Relaxed point defects in BrMgIAsBi (R3m)

Each is one defect in a periodic cell, named by the atoms that it adds and removes. Nearby atoms may have rearranged, and its site needn't be the most stable one. Unless it was free, the lattice is the bulk crystal's, which may come from another functional.

One Br vacancy (As14Bi14Br13I14Mg14, charge +1), relaxed in r2SCAN+rVV10:
69
Lattice="-7.9798 -6.9107 0 1.995 -10.3661 0 -3.9899 -2.3036 22.8796" pbc="T T T"
Br -1.996 -10.307 0.049
Br -3.918 -13.854 0.051
Br -6.039 -10.407 0.055
Br -3.964 -6.863 0.098
Br -0.043 -6.918 0.092
Br -1.954 -3.49 0.101
Mg -5.95 -12.694 1.496
Mg -1.979 -12.639 1.5
Mg -4.018 -9.231 1.497
Mg -0.264 -9.057 1.645
Mg -1.983 -5.766 1.609
Mg -5.701 -5.607 1.658
Mg -0.002 -2.612 1.66
I -5.965 -15.052 3.087
I 0.062 -11.457 3.094
I -6.053 -8.037 3.09
I -3.988 -11.523 3.204
I -2.124 -8.054 3.366
I 0.051 -4.731 3.366
I -3.891 -4.5 3.366
As -3.996 -13.827 6.548
As -5.975 -10.352 6.555
As -1.98 -10.378 6.562
As -7.974 -6.913 6.573
As -4.013 -6.918 6.553
As 0.021 -6.941 6.555
As -1.974 -3.429 6.561
Bi -2.01 -5.761 8.05
Bi -6 -12.661 8.078
Bi -2.016 -12.679 8.085
Bi -7.98 -9.209 8.106
Bi -3.997 -9.214 8.089
Bi -0.015 -9.222 8.106
Bi -6.003 -5.749 8.097
Br -5.993 -14.98 11.47
Br -7.991 -11.527 11.47
Br -3.999 -11.525 11.471
Br -5.993 -8.069 11.471
Br -2.005 -8.069 11.471
Br -3.998 -4.615 11.473
Br -2.006 -1.161 11.469
Mg -7.991 -13.829 12.937
Mg -3.999 -13.828 12.939
Mg -5.995 -10.373 12.937
Mg -2.006 -10.37 12.938
Mg -7.99 -6.917 12.936
Mg -3.999 -6.917 12.939
Mg -2.005 -3.463 12.94
I -7.991 -16.131 14.641
I -6 -12.675 14.642
I -2.009 -12.671 14.643
I -7.99 -9.217 14.642
I -4.004 -9.218 14.647
I -5.999 -5.766 14.645
I -2.008 -5.768 14.646
As -3.997 -13.816 17.945
As -9.975 -10.362 17.948
As -7.99 -13.822 17.977
As -5.987 -10.365 17.996
As -1.999 -10.361 17.955
As -7.992 -6.919 18
As -3.997 -6.907 17.997
Bi -9.958 -14.987 19.508
Bi -5.961 -14.964 19.497
Bi -7.98 -11.519 19.502
Bi -3.951 -11.534 19.494
Bi -9.987 -8.082 19.502
Bi -5.972 -8.066 19.526
Bi -3.977 -4.577 19.486

One Br vacancy (As14Bi14Br13I14Mg14, charge -1), relaxed in r2SCAN+rVV10:
69
Lattice="-7.9798 -6.9107 0 1.995 -10.3661 0 -3.9899 -2.3036 22.8796" pbc="T T T"
Br -4.056 -13.814 0.018
Br -1.933 -10.435 0.016
Br -5.941 -10.291 0.019
Mg 0.376 -9.428 1.332
Mg -6.349 -5.959 1.326
Mg 0.029 -1.887 1.342
Mg -1.976 -5.745 1.445
Mg -1.978 -12.694 1.478
Mg -6 -12.648 1.488
Mg -3.944 -9.182 1.482
I -1.884 -8.073 3.065
I -4.057 -4.661 3.056
I -0.007 -4.503 3.076
I -3.979 -11.505 3.163
I -5.983 -14.907 3.282
I -0.035 -11.556 3.277
I -5.912 -8.077 3.286
As -7.982 -6.915 6.443
As -3.979 -13.819 6.476
As -5.98 -10.384 6.469
As -2.003 -10.366 6.472
As -3.964 -6.91 6.474
As -0.014 -6.896 6.479
As -2.006 -3.484 6.471
Bi -6.002 -12.678 8.014
Bi -2.006 -12.665 8.013
Bi -8.004 -9.216 7.983
Bi -4.014 -9.213 8.008
Bi -0.014 -9.215 7.993
Bi -6.003 -5.769 7.989
Bi -2.015 -5.758 8.046
Br -6 -14.988 11.512
Br -7.995 -11.531 11.513
Br -4.006 -11.531 11.514
Br -6.002 -8.076 11.512
Br -2.011 -8.077 11.514
Br -4.008 -4.62 11.515
Br -2.009 -1.164 11.513
Mg -7.995 -13.835 12.978
Mg -4.008 -13.835 12.981
Mg -6.002 -10.377 12.981
Mg -2.012 -10.379 12.979
Mg -7.996 -6.924 12.981
Mg -4.011 -6.924 12.98
Mg -2.012 -3.466 12.978
I -8.002 -16.139 14.689
I -6.005 -12.68 14.688
I -2.017 -12.68 14.688
I -8.001 -9.226 14.693
I -4.007 -9.224 14.691
I -6.006 -5.769 14.697
I -2.018 -5.772 14.684
As -7.98 -13.82 18.09
As -3.99 -13.82 18.13
As -9.977 -10.359 18.137
As -5.969 -10.365 18.147
As -1.998 -10.375 18.141
As -4.003 -6.897 18.135
As -8 -6.933 18.154
Bi -9.951 -14.96 19.639
Bi -5.981 -14.973 19.644
Bi -7.956 -11.537 19.644
Bi -3.957 -11.538 19.684
Bi -9.984 -8.079 19.694
Bi -5.965 -8.063 19.673
Bi -3.973 -4.593 19.673
Br -7.979 -9.242 22.859
Br -3.918 -9.199 22.864
Br -5.974 -5.707 22.868

One I vacancy (As14Bi14Br14I13Mg14, charge -1), loosely relaxed in r2SCAN+rVV10:
69
Lattice="-7.9798 -6.9107 0 1.995 -10.3661 0 -3.9899 -2.3036 22.8796" pbc="T T T"
Br -3.959 -13.803 0.075
Br -5.953 -10.351 0.07
Br -1.965 -10.356 0.067
Br -7.951 -6.895 0.073
Br -3.959 -6.894 0.07
Br 0.034 -6.897 0.071
Br -1.962 -3.442 0.07
Mg -5.957 -12.652 1.543
Mg -1.964 -12.653 1.54
Mg -3.959 -9.2 1.535
Mg 0.026 -9.2 1.538
Mg -5.956 -5.742 1.539
Mg -1.964 -5.745 1.542
Mg 0.029 -2.287 1.538
I -5.962 -14.957 3.237
I -3.959 -11.498 3.239
I 0.026 -11.501 3.238
I -5.955 -8.046 3.232
I -1.97 -8.05 3.242
I -3.964 -4.585 3.237
I 0.028 -4.582 3.243
As -3.986 -13.823 6.582
As -5.979 -10.367 6.622
As -1.982 -10.374 6.604
As -7.968 -6.916 6.617
As -3.988 -6.915 6.609
As 0.012 -6.902 6.609
As -1.982 -3.46 6.615
Bi -5.987 -12.675 8.146
Bi -2.022 -12.678 8.136
Bi -3.995 -9.218 8.147
Bi -0.015 -9.207 8.139
Bi -2.016 -5.762 8.145
Bi -6.001 -5.741 8.143
Bi -7.997 -9.213 8.161
Br -8.006 -11.617 11.4
Br -0.103 -11.513 11.406
Br -5.948 -8.037 11.406
Br -6.002 -14.984 11.457
Br -4.018 -11.546 11.461
Br -2.024 -8.083 11.473
Br -4.037 -4.628 11.462
Mg -4.024 -13.837 12.835
Mg -7.948 -13.872 12.86
Mg -2.08 -10.433 12.864
Mg -4.024 -6.853 12.861
Mg -9.532 -10.111 13.205
Mg -6.479 -10.117 13.178
Mg -8.017 -7.459 13.177
I -8.009 -16.222 14.597
I -1.965 -12.722 14.605
I -6.038 -12.615 14.615
I -4.086 -9.188 14.585
I -6.076 -5.823 14.62
I -1.964 -5.724 14.587
As -7.997 -13.819 17.934
As -3.994 -13.805 17.908
As -2.008 -10.351 17.933
As -9.943 -10.332 17.899
As -6.019 -10.335 17.92
As -7.992 -6.933 17.929
As -3.991 -6.901 17.935
Bi -5.957 -14.974 19.44
Bi -3.993 -11.507 19.445
Bi -3.952 -4.578 19.426
Bi -9.961 -14.967 19.48
Bi -7.968 -11.51 19.464
Bi -9.965 -8.06 19.472
Bi -5.968 -8.052 19.477

One As vacancy (As13Bi14Br14I14Mg14, charge +1), relaxed in r2SCAN+rVV10:
69
Lattice="-7.9798 -6.9107 0 1.995 -10.3661 0 -3.9899 -2.3036 22.8796" pbc="T T T"
Br -5.966 -17.257 0.018
Br -3.98 -13.813 0.018
Br -5.975 -10.357 0.029
Br -1.99 -10.375 0.038
Br -3.976 -6.908 0.038
Br -0.001 -6.903 0.007
Br -1.98 -3.448 0.039
Mg -5.983 -12.66 1.508
Mg -1.984 -12.668 1.528
Mg -3.983 -9.213 1.529
Mg 0.007 -9.205 1.512
Mg -5.973 -5.751 1.521
Mg -1.982 -5.752 1.525
Mg 0.012 -2.295 1.52
I -5.98 -14.961 3.198
I -3.986 -11.517 3.213
I 0.011 -11.508 3.209
I -5.978 -8.054 3.212
I -1.988 -8.057 3.212
I -3.982 -4.6 3.215
I 0.011 -4.6 3.212
As -3.986 -13.825 6.539
As -5.976 -10.37 6.541
As -1.989 -10.368 6.542
As -7.974 -6.909 6.541
As -3.983 -6.915 6.539
As 0.009 -6.915 6.544
As -1.989 -3.459 6.538
Bi -5.996 -12.669 8.072
Bi -2.01 -12.671 8.066
Bi -7.994 -9.213 8.065
Bi -4.003 -9.214 8.071
Bi -0.014 -9.215 8.073
Bi -5.996 -5.759 8.068
Bi -2.009 -5.759 8.068
Br -5.994 -14.974 11.493
Br -7.988 -11.521 11.499
Br -3.994 -11.518 11.5
Br -0.012 -11.523 11.494
Br -5.988 -8.068 11.495
Br -2 -8.069 11.503
Br -3.996 -4.614 11.501
Mg -3.999 -13.824 12.947
Mg -5.99 -10.367 12.949
Mg -7.992 -6.912 12.938
Mg -7.987 -13.827 12.952
Mg -2 -10.369 12.957
Mg -3.996 -6.916 12.953
Mg -2.002 -3.459 12.95
I -7.984 -16.132 14.687
I -5.998 -12.669 14.67
I -2.008 -12.677 14.673
I -7.987 -9.204 14.67
I -3.997 -9.216 14.684
I -6.005 -5.765 14.668
I -2.001 -5.763 14.676
As -4.041 -13.901 17.948
As -9.867 -10.282 18.025
As -6.026 -10.315 18.002
As -3.991 -6.838 18
As -7.955 -13.908 18.063
As -1.971 -10.479 18.155
Bi -6.134 -7.859 19.416
Bi -5.936 -15.126 19.515
Bi -3.958 -4.513 19.533
Bi -10.014 -14.986 19.59
Bi -4.112 -11.599 19.577
Bi -7.923 -11.519 19.59
Bi -9.839 -8.018 19.588

One As vacancy (As13Bi14Br14I14Mg14, charge -1), relaxed in r2SCAN+rVV10:
69
Lattice="-7.9798 -6.9107 0 1.995 -10.3661 0 -3.9899 -2.3036 22.8796" pbc="T T T"
Br -3.975 -13.814 0.1
Br -5.964 -10.369 0.092
Br -1.979 -10.373 0.097
Br -7.96 -6.903 0.093
Br -3.96 -6.905 0.093
Br 0.04 -6.933 0.14
Br -1.959 -3.453 0.104
Mg -5.967 -12.673 1.549
Mg -1.976 -12.665 1.529
Mg -3.968 -9.213 1.522
Mg 0.023 -9.217 1.549
Mg -5.966 -5.755 1.521
Mg -1.965 -5.764 1.532
Mg 0.026 -2.299 1.529
I -5.955 -14.977 3.28
I -3.974 -11.511 3.262
I 0.021 -11.521 3.264
I -5.964 -8.061 3.252
I -1.983 -8.064 3.267
I -3.971 -4.601 3.253
I 0.02 -4.598 3.272
As -3.984 -13.826 6.578
As -5.98 -10.369 6.579
As -1.99 -10.372 6.58
As -7.975 -6.918 6.58
As -3.987 -6.916 6.576
As 0.005 -6.916 6.575
As -1.991 -3.458 6.578
Bi -6 -12.672 8.11
Bi -2.011 -12.673 8.114
Bi -7.995 -9.218 8.113
Bi -4.004 -9.215 8.112
Bi -0.014 -9.215 8.112
Bi -6 -5.761 8.111
Bi -2.011 -5.761 8.107
Br -6.006 -14.964 11.48
Br -8 -11.524 11.494
Br -3.998 -11.522 11.485
Br -0.022 -11.525 11.481
Br -5.99 -8.071 11.47
Br -1.997 -8.065 11.495
Br -4.004 -4.612 11.491
Mg -7.999 -6.906 12.948
Mg -7.993 -13.824 12.993
Mg -4.015 -13.821 12.976
Mg -5.992 -10.367 12.965
Mg -2.002 -10.368 12.981
Mg -3.998 -6.915 12.971
Mg -2.016 -3.462 12.981
I -7.991 -9.195 14.633
I -6.01 -5.775 14.641
I -7.988 -16.133 14.681
I -6.008 -12.658 14.666
I -2.028 -12.672 14.657
I -4.001 -9.21 14.654
I -2.008 -5.762 14.673
As -9.912 -10.148 17.808
As -4.133 -14.013 17.851
As -6.084 -10.179 17.889
As -2.128 -10.412 18.004
As -3.967 -6.805 17.959
As -7.869 -13.935 18.087
Bi -9.846 -7.833 19.312
Bi -3.949 -4.414 19.349
Bi -5.9 -15.473 19.417
Bi -4.242 -11.618 19.37
Bi -8.002 -11.431 19.377
Bi -10.023 -14.965 19.465
Bi -5.819 -7.993 19.599

One Mg vacancy (As14Bi14Br14I14Mg13, charge -2), relaxed in r2SCAN+rVV10:
69
Lattice="-7.9798 -6.9107 0 1.995 -10.3661 0 -3.9899 -2.3036 22.8796" pbc="T T T"
Br -3.965 -13.815 0.111
Br -5.964 -10.359 0.111
Br -1.972 -10.361 0.112
Br -7.957 -6.905 0.105
Br -3.966 -6.904 0.109
Br 0.021 -6.904 0.11
Br -1.972 -3.451 0.113
Mg -5.963 -12.662 1.579
Mg -1.973 -12.663 1.583
Mg -3.968 -9.208 1.58
Mg 0.022 -9.208 1.576
Mg -5.964 -5.752 1.576
Mg -1.975 -5.751 1.583
Mg 0.019 -2.295 1.58
I -5.968 -14.965 3.288
I -3.97 -11.511 3.295
I 0.018 -11.507 3.296
I -5.965 -8.055 3.289
I -1.976 -8.057 3.292
I -3.976 -4.597 3.295
I 0.022 -4.598 3.292
As -4.005 -13.847 6.719
As -1.963 -10.37 6.716
As -5.982 -10.341 6.722
As -7.966 -6.908 6.773
As -3.984 -6.902 6.775
As 0.007 -6.915 6.774
As -1.977 -3.455 6.761
Bi -2.035 -12.67 8.246
Bi -5.983 -12.64 8.261
Bi -7.981 -9.21 8.298
Bi -3.982 -9.236 8.259
Bi -0.015 -9.224 8.299
Bi -2.005 -5.751 8.296
Bi -6.002 -5.747 8.307
Br -6.008 -14.808 11.345
Br -0.19 -11.645 11.347
Br -5.845 -8.179 11.348
Br -8.005 -11.515 11.434
Br -1.991 -8.088 11.431
Br -4.03 -4.649 11.433
Br -4.013 -11.542 11.506
Mg -7.939 -13.935 12.894
Mg -4.077 -13.925 12.902
Mg -1.919 -10.41 12.902
Mg -6.041 -10.292 12.906
Mg -4.116 -6.941 12.892
Mg -1.969 -3.384 12.898
I -2.018 -5.782 14.506
I -7.987 -16.162 14.575
I -6.015 -12.666 14.606
I -2.045 -12.712 14.606
I -8.005 -9.221 14.586
I -3.987 -9.245 14.607
I -6.028 -5.795 14.574
As -7.986 -13.8 17.795
As -3.989 -13.797 17.803
As -9.971 -10.358 17.794
As -5.977 -10.356 17.804
As -2.003 -10.352 17.799
As -7.979 -6.889 17.758
As -3.978 -6.885 17.781
Bi -9.957 -14.961 19.331
Bi -5.968 -14.968 19.318
Bi -7.959 -11.502 19.339
Bi -9.944 -8.044 19.314
Bi -5.965 -8.034 19.307
Bi -3.971 -4.595 19.333
Bi -3.968 -11.505 19.357

One Bi vacancy (As14Bi13Br14I14Mg14, charge -1), loosely relaxed in r2SCAN+rVV10:
69
Lattice="-7.9798 -6.9107 0 1.995 -10.3661 0 -3.9899 -2.3036 22.8796" pbc="T T T"
Br -3.938 -13.81 0.13
Br -1.945 -10.363 0.094
Br -5.949 -10.35 0.086
Br -7.944 -6.912 0.105
Br -3.947 -6.902 0.075
Br 0.057 -6.908 0.085
Br -1.954 -3.434 0.087
Mg -5.939 -12.655 1.525
Mg -1.948 -12.66 1.543
Mg -3.953 -9.209 1.513
Mg 0.04 -9.204 1.532
Mg -5.942 -5.747 1.535
Mg -1.947 -5.747 1.503
Mg 0.04 -2.298 1.538
I -1.963 -8.047 3.245
I -5.949 -14.962 3.264
I -3.951 -11.498 3.264
I 0.04 -11.506 3.272
I -5.943 -8.053 3.255
I -3.939 -4.601 3.259
I 0.038 -4.604 3.256
As -3.989 -13.834 6.575
As -5.984 -10.377 6.58
As -1.992 -10.374 6.582
As -7.978 -6.923 6.581
As -3.986 -6.924 6.58
As 0.002 -6.922 6.583
As -1.991 -3.467 6.58
Bi -6 -12.677 8.111
Bi -2.014 -12.679 8.107
Bi -7.997 -9.223 8.113
Bi -4.009 -9.224 8.113
Bi -0.015 -9.222 8.115
Bi -6.001 -5.768 8.108
Bi -2.013 -5.767 8.113
Br -6.008 -15.03 11.463
Br -8.008 -11.571 11.463
Br -4.009 -11.568 11.472
Br -6.018 -8.133 11.461
Br -2.02 -8.123 11.461
Br -4.027 -4.659 11.461
Br -2.029 -1.212 11.464
Mg -8.006 -13.874 12.948
Mg -8.015 -6.977 12.945
Mg -4.021 -6.971 12.941
Mg -4.013 -13.88 12.958
Mg -6.012 -10.422 12.959
Mg -2.024 -10.429 12.964
Mg -2.031 -3.512 12.953
I -8.007 -16.183 14.632
I -6.003 -12.722 14.63
I -8.02 -9.285 14.644
I -4.011 -9.256 14.643
I -6.029 -5.835 14.628
I -2.033 -5.821 14.62
I -2.027 -12.737 14.657
As -7.995 -13.77 17.723
As -1.963 -10.373 17.944
As -3.968 -14.032 17.968
As -5.847 -10.198 17.962
As -8.047 -7.155 18.032
As -4.126 -5.367 18.07
As -10.275 -10.626 18.368
Bi -6.167 -15.093 19.336
Bi -9.984 -14.825 19.278
Bi -7.857 -11.579 19.397
Bi -3.923 -11.618 19.428
Bi -5.753 -7.801 19.416
Bi -10.131 -8.05 19.664

One interstitial Br atom (As14Bi14Br15I14Mg14, charge +1), loosely relaxed in r2SCAN+rVV10:
71
Lattice="-7.9798 -6.9107 0 1.995 -10.3661 0 -3.9899 -2.3036 22.8796" pbc="T T T"
Mg -1.843 -12.765 1.11
Mg 0.142 -9.286 1.146
Mg 0.152 -2.405 1.125
Mg -5.853 -5.878 1.203
Mg -1.839 -5.89 1.211
Mg -5.814 -12.781 1.252
Mg -3.854 -9.318 1.258
Br 0.15 -11.596 2.441
I -3.862 -4.72 2.851
I 0.157 -4.691 2.901
I -5.867 -15.119 2.956
I -3.782 -11.638 2.955
I -5.895 -8.175 2.951
I -1.826 -8.21 2.964
I -2.027 -2.633 5.359
As -0.092 -6.813 6.559
As -4.1 -6.745 6.569
As -2.13 -10.309 6.739
As -4.062 -13.611 6.77
As -6.204 -10.218 6.775
As -7.987 -6.819 6.809
As -2.104 -3.244 7.78
Bi -6.195 -12.581 8.241
Bi -0.122 -9.082 8.208
Bi -4.153 -9.02 8.177
Bi -2.086 -5.976 8.27
Bi -5.987 -5.574 8.271
Bi -2.433 -12.321 8.578
Bi -7.792 -8.871 8.622
Br -6.055 -14.91 11.514
Br -8.067 -11.432 11.52
Br -0.082 -11.43 11.528
Br -2.076 -8.007 11.549
Br -4.053 -4.527 11.522
Br -4.129 -11.409 11.571
Br -6.018 -7.962 11.607
Mg -8.054 -13.755 13.001
Mg -4.075 -13.758 13.012
Mg -2.086 -10.284 13.039
Mg -8.05 -6.822 13.036
Mg -2.075 -3.38 13.009
Mg -6.078 -10.285 13.072
Mg -4.038 -6.832 13.059
I -8.058 -16.047 14.688
I -6.072 -12.611 14.691
I -2.079 -12.599 14.674
I -8.074 -9.136 14.696
I -4.062 -9.144 14.729
I -6.049 -5.675 14.7
I -2.051 -5.675 14.694
As -9.956 -10.326 17.848
As -5.968 -10.336 17.839
As -1.969 -10.327 17.849
As -7.956 -6.867 17.837
As -3.965 -6.866 17.848
As -7.961 -13.781 17.852
As -3.964 -13.78 17.854
Bi -9.935 -14.94 19.367
Bi -5.941 -14.94 19.364
Bi -7.942 -11.48 19.368
Bi -3.949 -11.478 19.364
Bi -9.923 -8.025 19.361
Bi -5.944 -8.035 19.35
Bi -3.945 -4.572 19.371
Br -7.857 -16.223 22.637
Br -5.875 -12.735 22.608
Br -11.793 -9.288 22.591
Br -3.83 -9.297 22.643
Br -5.832 -5.907 22.592
Br -9.807 -12.778 22.66
Br -7.831 -9.341 22.664

One interstitial Br atom (As14Bi14Br15I14Mg14, charge -1), relaxed in r2SCAN+rVV10:
71
Lattice="-7.9798 -6.9107 0 1.995 -10.3661 0 -3.9899 -2.3036 22.8796" pbc="T T T"
Mg -5.962 -12.662 1.438
Mg -1.979 -12.664 1.426
Mg -3.969 -9.208 1.422
Mg 0.026 -9.206 1.419
Mg -1.972 -5.752 1.426
Mg -5.961 -5.746 1.428
Mg 0.022 -2.3 1.429
I -5.964 -14.965 3.119
I -3.969 -11.507 3.117
I 0.013 -11.513 3.101
I -1.972 -8.059 3.092
I -5.967 -8.047 3.102
I -3.97 -4.598 3.114
I 0.021 -4.6 3.117
As -8.037 -6.929 6.248
As -3.987 -13.804 6.339
As -5.975 -10.312 6.271
As -1.983 -10.328 6.295
As -3.951 -6.938 6.25
As -0.028 -6.917 6.281
As -1.967 -3.471 6.276
Bi -6.05 -12.617 7.806
Bi -1.96 -12.638 7.822
Bi -8.001 -9.201 7.811
Bi -4.003 -9.197 7.832
Bi -0.011 -9.198 7.836
Bi -6.008 -5.828 7.761
Bi -2.024 -5.759 7.821
Br -4.027 -13.873 10.121
Br -7.902 -11.518 11.727
Br -3.975 -11.053 11.746
Br -6.049 -8.018 11.725
Br -3.565 -4.88 11.743
Br -2.041 -1.249 11.732
Br -6.464 -15.236 11.752
Br -2.019 -8.08 11.812
Mg -4.003 -13.831 12.667
Mg -5.991 -10.286 13.182
Mg -8.085 -6.978 13.188
Mg -3.97 -6.962 13.242
Mg -1.921 -3.519 13.188
Mg -8.048 -13.85 13.252
Mg -1.992 -10.335 13.253
I -2.075 -12.752 14.712
I -5.91 -12.707 14.706
I -6.032 -5.683 14.696
I -7.995 -9.23 14.936
I -8.032 -16.191 15.024
I -4.034 -9.187 15.011
I -1.959 -5.773 15.009
As -7.936 -13.795 18.026
As -2.013 -10.399 18.044
As -7.961 -6.893 18.042
As -4.02 -6.868 18.027
As -3.99 -13.807 18.063
As -5.986 -10.382 18.063
As -9.991 -10.344 18.062
Bi -9.954 -14.957 19.496
Bi -5.96 -14.971 19.581
Bi -7.974 -11.516 19.578
Bi -3.979 -11.521 19.604
Bi -5.961 -8.063 19.564
Bi -9.945 -8.038 19.57
Bi -3.976 -4.598 19.59
Br -5.964 -12.667 22.844
Br -11.944 -9.205 22.848
Br -7.958 -9.204 22.846
Br -3.954 -9.202 22.848
Br -7.961 -16.115 22.852
Br -9.952 -12.666 22.855
Br -5.961 -5.759 22.852

One interstitial I atom (As14Bi14Br14I15Mg14, charge +1), loosely relaxed in r2SCAN+rVV10:
71
Lattice="-7.9798 -6.9107 0 1.995 -10.3661 0 -3.9899 -2.3036 22.8796" pbc="T T T"
I -1.887 -3.59 0.121
Br -5.881 -10.478 0.325
Br -3.933 -7.053 0.321
Br 0.078 -7.059 0.318
Br -7.879 -6.995 0.323
Br -3.972 -13.933 0.377
Br -1.93 -10.405 0.424
Mg -5.931 -12.782 1.812
Mg -1.973 -12.747 1.84
Mg -7.853 -9.303 1.811
Mg -3.924 -9.311 1.838
Mg 0.09 -9.328 1.836
Mg -5.91 -5.858 1.809
Mg -1.921 -5.939 1.827
I -5.92 -15.086 3.513
I -3.94 -11.617 3.527
I 0.079 -11.638 3.498
I -5.911 -8.155 3.51
I -1.921 -8.17 3.544
I -3.918 -4.715 3.497
I 0.066 -4.717 3.491
As -3.965 -13.909 6.636
As -1.972 -10.451 6.639
As -5.964 -10.448 6.642
As -7.96 -6.997 6.638
As -3.972 -6.991 6.647
As 0.022 -6.989 6.641
As -1.97 -3.541 6.638
Bi -1.991 -12.752 8.153
Bi -5.978 -12.75 8.154
Bi -7.978 -9.294 8.158
Bi -3.986 -9.296 8.158
Bi 0.003 -9.291 8.153
Bi -5.99 -5.838 8.159
Bi -1.993 -5.838 8.159
Br -7.969 -18.393 11.404
Br -7.954 -11.535 11.409
Br -4.006 -11.516 11.421
Br -1.983 -8.074 11.425
Br -5.986 -8.047 11.428
Br -4.017 -4.623 11.398
Br -5.986 -14.976 11.452
Mg -1.993 -3.448 12.787
Mg -7.982 -13.814 12.875
Mg -3.981 -13.815 12.86
Mg -2.008 -10.351 12.85
Mg -5.972 -10.346 12.858
Mg -7.985 -6.911 12.882
Mg -3.993 -6.924 12.85
I -1.959 -12.643 14.517
I -7.991 -9.246 14.542
I -2.035 -5.728 14.522
I -7.989 -16.111 14.618
I -5.979 -12.652 14.598
I -3.99 -9.206 14.606
I -5.985 -5.749 14.606
As -3.556 -13.483 17.732
As -8.34 -13.443 17.675
As -7.901 -7.259 17.785
Bi -5.947 -14.845 17.991
As -1.943 -10.286 18.042
As -6.006 -10.267 18.096
As -4.015 -6.817 18.124
As -10.011 -10.27 18.208
Bi -9.863 -14.844 19.528
Bi -7.934 -11.534 19.625
Bi -3.932 -11.463 19.578
Bi -9.879 -7.893 19.628
Bi -5.991 -7.962 19.662
Bi -4.071 -4.503 19.664
Br -6.112 -14.744 20.633

One interstitial I atom (As14Bi14Br14I15Mg14, charge -1), loosely relaxed in r2SCAN+rVV10:
71
Lattice="-7.9798 -6.9107 0 1.995 -10.3661 0 -3.9899 -2.3036 22.8796" pbc="T T T"
Mg 0.03 -9.197 1.345
Mg -5.953 -12.651 1.371
Mg -1.971 -12.654 1.359
Mg -3.96 -9.194 1.352
Mg -5.953 -5.735 1.365
Mg -1.961 -5.739 1.355
Mg 0.031 -2.289 1.362
I 0.016 -11.505 3.038
I -5.958 -8.034 3.047
I -1.963 -8.042 3.023
I -5.965 -14.956 3.061
I -3.963 -11.489 3.061
I -3.962 -4.589 3.062
I 0.032 -4.59 3.058
As -8.088 -6.94 6.149
As -3.989 -13.793 6.22
As -5.967 -10.256 6.181
As -1.965 -10.29 6.235
As -3.903 -6.953 6.168
As -0.055 -6.911 6.226
As -1.94 -3.485 6.204
Bi -6.013 -5.848 7.61
Bi -6.047 -12.584 7.686
Bi -1.953 -12.637 7.709
Bi -7.998 -9.187 7.744
Bi -3.997 -9.189 7.776
Bi 0.006 -9.181 7.794
Bi -2.032 -5.745 7.782
I -4.059 -13.933 10.104
Br -7.875 -11.541 11.781
Br -3.974 -11.043 11.84
Br -6.065 -8.006 11.78
Br -3.523 -4.908 11.842
Br -2.065 -1.291 11.788
Br -6.545 -15.278 11.855
Br -2.043 -8.099 11.855
Mg -4.002 -13.817 12.848
Mg -5.991 -10.29 13.247
Mg -8.083 -13.864 13.329
Mg -1.99 -10.338 13.327
Mg -8.109 -6.994 13.257
Mg -3.974 -6.981 13.308
Mg -1.909 -3.543 13.266
I -2.073 -12.764 14.809
I -5.935 -12.721 14.798
I -6.039 -5.692 14.774
I -7.993 -9.24 14.996
I -8.052 -16.214 15.124
I -4.042 -9.181 15.095
I -1.955 -5.792 15.114
As -7.947 -13.807 18.091
As -3.99 -13.811 18.11
As -5.987 -10.373 18.119
As -2.013 -10.389 18.106
As -9.985 -10.345 18.111
As -7.961 -6.903 18.107
As -4.01 -6.882 18.097
Bi -9.953 -14.964 19.575
Bi -5.956 -14.973 19.632
Bi -7.974 -11.517 19.627
Bi -3.981 -11.526 19.648
Bi -5.959 -8.066 19.632
Bi -9.949 -8.045 19.625
Bi -3.975 -4.594 19.634
Br -7.952 -16.104 22.792
Br -9.943 -12.654 22.789
Br -5.962 -12.66 22.773
Br -11.936 -9.192 22.787
Br -7.951 -9.187 22.779
Br -3.94 -9.19 22.776
Br -5.951 -5.752 22.784

One interstitial As atom (As15Bi14Br14I14Mg14, charge +1), loosely relaxed in r2SCAN+rVV10:
71
Lattice="-7.9798 -6.9107 0 1.995 -10.3661 0 -3.9899 -2.3036 22.8796" pbc="T T T"
Mg -5.946 -12.675 1.384
Mg -1.982 -12.691 1.35
Mg -3.972 -9.235 1.368
Mg 0.035 -9.232 1.37
Mg -5.947 -5.789 1.357
Mg -1.959 -5.766 1.364
Mg 0.038 -2.343 1.362
I -5.923 -14.979 3.09
I 0.029 -11.566 3.065
I -3.945 -11.51 3.103
I -5.987 -8.087 3.097
I -1.983 -8.07 3.087
I -3.964 -4.623 3.076
I 0.032 -4.648 3.116
As 0.046 -9.299 5.707
As -4.063 -6.936 6.202
As -1.999 -3.462 6.248
As -3.879 -13.688 6.317
As -6.009 -10.378 6.392
As -7.902 -14.056 7.095
As -6.274 -17.129 7.232
As -1.817 -10.205 7.205
Bi -2.335 -5.66 7.89
Bi -5.712 -5.539 7.927
Bi -5.682 -12.583 8.045
Bi -8.081 -9.449 7.983
Bi -4.263 -8.987 8.012
Bi -1.895 -13.054 8.097
Bi -0.071 -9.117 9.032
Br -8.008 -11.545 11.49
Br -3.984 -11.497 11.515
Br -6.042 -8.038 11.519
Br -2.028 -1.202 11.546
Br -5.936 -14.936 11.552
Br -2.094 -8.014 11.55
Br -4.022 -4.602 11.59
Mg -8.004 -13.788 13.026
Mg -6.012 -10.358 12.978
Mg -2.043 -10.369 13.034
Mg -7.99 -6.917 13.034
Mg -2.02 -3.493 13.041
Mg -3.98 -13.792 13.061
Mg -4.064 -6.887 13.06
I -8.012 -16.113 14.668
I -2.008 -12.656 14.734
I -6.012 -12.64 14.696
I -8.001 -9.225 14.693
I -4.036 -9.213 14.703
I -6.028 -5.751 14.742
I -2.023 -5.761 14.731
As -7.98 -13.816 17.953
As -3.996 -13.812 17.958
As -9.977 -10.358 17.957
As -5.991 -10.359 17.956
As -1.996 -10.356 17.953
As -7.987 -6.906 17.959
As -3.994 -6.905 17.957
Bi -9.956 -14.97 19.479
Bi -5.97 -14.971 19.482
Bi -7.965 -11.518 19.481
Bi -3.972 -11.51 19.478
Bi -9.962 -8.06 19.483
Bi -5.97 -8.061 19.482
Bi -3.974 -4.603 19.479
Br -7.959 -16.139 22.81
Br -9.944 -12.695 22.813
Br -5.953 -12.682 22.815
Br -11.94 -9.233 22.817
Br -7.944 -9.242 22.813
Br -3.948 -9.232 22.829
Br -5.949 -5.78 22.806
